Relaxed structures: I41/amd Sn(101) on P-3m1 PtTe2(0001)

8 cells of Sn(101) on 11 of PtTe2(0001), with [31-3] along [5-4-10]; the film is strained by +3.0% and −2.6% in the plane and +0.4% along its normal. The learned potential PET-MAD placed the film on the substrate, for up to three pairs of terminations. DFT then relaxed up to 6 Å on each side of the interface, with the rest of the substrate held and the rest of the film rigid, and the same atoms of each slab alone.

The interface (Pt33Sn80Te66), relaxed in r2SCAN+rVV10:
179
Lattice="-2.0212 10.5025 0 -14.1485 -3.5008 0 0 0 43.2" pbc="T T F"
Te -12.132 -2.338 7.586
Te -14.153 1.163 7.586
Te -10.11 1.163 7.586
Te -6.068 1.163 7.586
Te -2.026 1.163 7.586
Te -12.132 4.663 7.586
Te -8.089 4.663 7.586
Te -4.047 4.663 7.586
Te -10.11 8.164 7.586
Te -6.068 8.164 7.586
Te -2.026 8.164 7.586
Pt -12.131 -0.005 8.968
Pt -8.088 -0.005 8.968
Pt -4.046 -0.005 8.968
Pt -14.152 3.496 8.968
Pt -10.109 3.496 8.968
Pt -6.067 3.496 8.968
Pt -2.025 3.496 8.968
Pt -12.131 6.997 8.968
Pt -8.088 6.997 8.968
Pt -4.046 6.997 8.968
Pt -2.025 10.498 8.968
Te -14.153 -1.171 10.326
Te -10.111 -1.171 10.326
Te -6.068 -1.171 10.326
Te -12.132 2.33 10.326
Te -8.089 2.33 10.326
Te -4.047 2.33 10.326
Te -14.153 5.831 10.326
Te -10.111 5.831 10.326
Te -6.068 5.831 10.326
Te -2.026 5.831 10.326
Te -4.047 9.332 10.326
Te -12.127 -2.334 12.976
Te -14.149 1.167 12.976
Te -10.106 1.167 12.976
Te -6.064 1.167 12.976
Te -2.021 1.167 12.976
Te -12.127 4.668 12.976
Te -8.085 4.668 12.976
Te -4.042 4.668 12.976
Te -10.106 8.169 12.976
Te -6.064 8.169 12.976
Te -2.021 8.169 12.976
Pt -12.127 0 14.339
Pt -8.085 0 14.339
Pt -4.042 0 14.339
Pt 0 0 14.339
Pt -14.149 3.501 14.339
Pt -10.106 3.501 14.339
Pt -6.064 3.501 14.339
Pt -2.021 3.501 14.339
Pt -12.127 7.002 14.339
Pt -8.085 7.002 14.339
Pt -4.042 7.002 14.339
Te -14.149 -1.167 15.701
Te -10.106 -1.167 15.701
Te -6.064 -1.167 15.701
Te -12.127 2.334 15.701
Te -8.085 2.334 15.701
Te -4.042 2.334 15.701
Te -14.149 5.835 15.701
Te -10.106 5.835 15.701
Te -6.064 5.835 15.701
Te -2.021 5.835 15.701
Te -4.042 9.336 15.701
Te -10.098 1.202 18.247
Te -12.169 -2.312 18.263
Te -14.143 1.183 18.315
Te -6.075 1.157 18.29
Te -2.037 1.187 18.323
Te -12.112 4.643 18.263
Te -8.059 4.689 18.297
Te -4.03 4.673 18.296
Te -10.105 8.139 18.273
Te -6.079 8.172 18.295
Te -2.012 8.179 18.309
Pt -12.126 0.021 19.611
Pt -8.114 0.008 19.61
Pt -10.096 3.504 19.616
Pt -6.066 3.504 19.639
Pt -12.129 6.984 19.575
Pt -4.038 7.007 19.617
Pt -4.046 -0.012 19.667
Pt -0.027 0.018 19.654
Pt -14.124 3.507 19.655
Pt -2.019 3.528 19.672
Pt -8.083 6.988 19.676
Te -10.126 -1.165 20.95
Te -6.1 -1.161 21.022
Te -8.099 2.348 21.027
Te -4.069 2.334 21.022
Te -6.039 5.832 21.046
Te -14.107 5.875 21.001
Te -14.175 -1.142 21.079
Te -12.115 2.327 21.056
Te -10.105 5.804 21.08
Te -1.994 5.865 21.078
Te -4.051 9.316 21.078
Sn -0.986 0.706 23.633
Sn -14.169 1.394 23.558
Sn -9.006 4.2 23.598
Sn -10.115 -0.11 23.738
Sn -3.9 6.843 23.667
Sn -13.041 5.807 23.838
Sn -4.991 2.376 23.863
Sn -7.97 8.481 23.899
Sn -11.769 3.193 24.389
Sn -6.669 5.895 24.475
Sn -10.849 7.81 24.465
Sn -12.811 -1.03 24.616
Sn -3.695 -0.163 24.575
Sn -7.812 1.639 24.61
Sn -2.757 4.204 24.603
Sn -1.714 8.685 24.575
Sn -14.729 2.942 26.306
Sn -9.765 5.588 26.293
Sn -1.621 2.051 26.424
Sn -4.692 8.16 26.438
Sn -6.727 -0.501 26.468
Sn -10.768 1.219 26.532
Sn -13.787 7.327 26.493
Sn -5.697 3.876 26.567
Sn -9.459 -1.427 27.308
Sn -13.535 0.334 27.336
Sn -4.392 1.207 27.314
Sn -12.487 4.694 27.302
Sn -3.313 5.595 27.311
Sn -7.48 7.314 27.298
Sn -2.389 9.918 27.309
Sn -8.466 3.008 27.352
Sn -12.467 -1.786 29.274
Sn -7.414 0.839 29.274
Sn -11.456 2.59 29.274
Sn -2.361 3.465 29.274
Sn -15.499 4.34 29.274
Sn -6.403 5.215 29.274
Sn -10.445 6.966 29.274
Sn -5.393 9.592 29.274
Sn -10.169 -0.023 30.164
Sn -1.074 0.853 30.164
Sn -14.212 1.728 30.164
Sn -5.116 2.603 30.164
Sn -9.159 4.354 30.164
Sn -13.201 6.104 30.164
Sn -4.106 6.979 30.164
Sn -8.148 8.73 30.164
Sn -9.104 -2.111 32.073
Sn -13.147 -0.361 32.073
Sn -4.051 0.515 32.073
Sn -8.094 2.265 32.073
Sn -12.136 4.015 32.073
Sn -3.041 4.891 32.073
Sn -7.083 6.641 32.073
Sn -2.03 9.267 32.073
Sn -6.804 -0.347 33.003
Sn -10.847 1.403 33.003
Sn -1.751 2.278 33.003
Sn -14.889 3.154 33.003
Sn -5.793 4.029 33.003
Sn -9.836 5.779 33.003
Sn -13.878 7.53 33.003
Sn -4.783 8.405 33.003
Sn -9.729 -0.835 34.831
Sn -0.633 0.041 34.831
Sn -13.771 0.916 34.831
Sn -4.676 1.791 34.831
Sn -8.718 3.541 34.831
Sn -12.761 5.292 34.831
Sn -3.665 6.167 34.831
Sn -7.708 7.918 34.831
Sn -12.519 -1.636 35.679
Sn -3.424 -0.761 35.679
Sn -7.466 0.99 35.679
Sn -11.508 2.74 35.679
Sn -2.413 3.615 35.679
Sn -15.551 4.49 35.679
Sn -6.455 5.366 35.679
Sn -10.498 7.116 35.679

The strained slab of I41/amd Sn(101) alone (Sn80), relaxed in r2SCAN+rVV10:
80
Lattice="-2.0212 10.5025 0 -14.1485 -3.5008 0 0 0 25.6" pbc="T T F"
Sn -0.911 0.823 6.634
Sn -14.105 1.664 6.648
Sn -9.054 4.319 6.707
Sn -3.964 6.925 6.678
Sn -10.038 -0.088 6.82
Sn -4.978 2.504 6.925
Sn -13.052 5.947 6.963
Sn -7.958 8.568 7.064
Sn -3.604 -0.05 7.632
Sn -11.779 3.338 7.633
Sn -6.651 5.959 7.614
Sn -12.837 -0.848 7.677
Sn -7.807 1.773 7.664
Sn -2.696 4.389 7.667
Sn -10.823 7.838 7.666
Sn -1.764 8.769 7.684
Sn -1.57 2.071 9.362
Sn -14.738 2.955 9.358
Sn -9.704 5.586 9.408
Sn -4.616 8.175 9.421
Sn -6.71 -0.397 9.542
Sn -10.719 1.184 9.527
Sn -13.799 7.404 9.519
Sn -5.638 3.864 9.581
Sn -7.411 7.377 10.346
Sn -4.31 1.228 10.412
Sn -12.468 4.729 10.391
Sn -9.416 -1.425 10.456
Sn -13.497 0.353 10.491
Sn -8.417 2.975 10.465
Sn -3.314 5.603 10.475
Sn -2.378 9.967 10.492
Sn -12.424 -1.736 12.413
Sn -7.371 0.89 12.413
Sn -11.414 2.64 12.413
Sn -2.318 3.515 12.413
Sn -15.456 4.39 12.413
Sn -6.361 5.266 12.413
Sn -10.403 7.016 12.413
Sn -5.35 9.642 12.413
Sn -10.127 0.028 13.302
Sn -1.031 0.903 13.302
Sn -14.169 1.778 13.302
Sn -5.074 2.653 13.302
Sn -9.116 4.404 13.302
Sn -13.159 6.154 13.302
Sn -4.063 7.029 13.302
Sn -8.106 8.78 13.302
Sn -9.062 -2.061 15.211
Sn -13.104 -0.31 15.211
Sn -4.009 0.565 15.211
Sn -8.051 2.315 15.211
Sn -12.094 4.066 15.211
Sn -2.998 4.941 15.211
Sn -7.041 6.691 15.211
Sn -1.988 9.317 15.211
Sn -11.815 -2.923 16.141
Sn -6.762 -0.297 16.141
Sn -10.804 1.453 16.141
Sn -1.709 2.329 16.141
Sn -14.846 3.204 16.141
Sn -5.751 4.079 16.141
Sn -9.794 5.829 16.141
Sn -4.74 8.455 16.141
Sn -9.686 -0.784 17.969
Sn -0.591 0.091 17.969
Sn -13.729 0.966 17.969
Sn -4.633 1.841 17.969
Sn -8.676 3.592 17.969
Sn -12.718 5.342 17.969
Sn -3.623 6.217 17.969
Sn -7.665 7.968 17.969
Sn -12.476 -1.586 18.817
Sn -3.381 -0.711 18.817
Sn -7.423 1.04 18.817
Sn -11.466 2.79 18.817
Sn -2.37 3.665 18.817
Sn -15.508 4.541 18.817
Sn -6.413 5.416 18.817
Sn -10.455 7.166 18.817
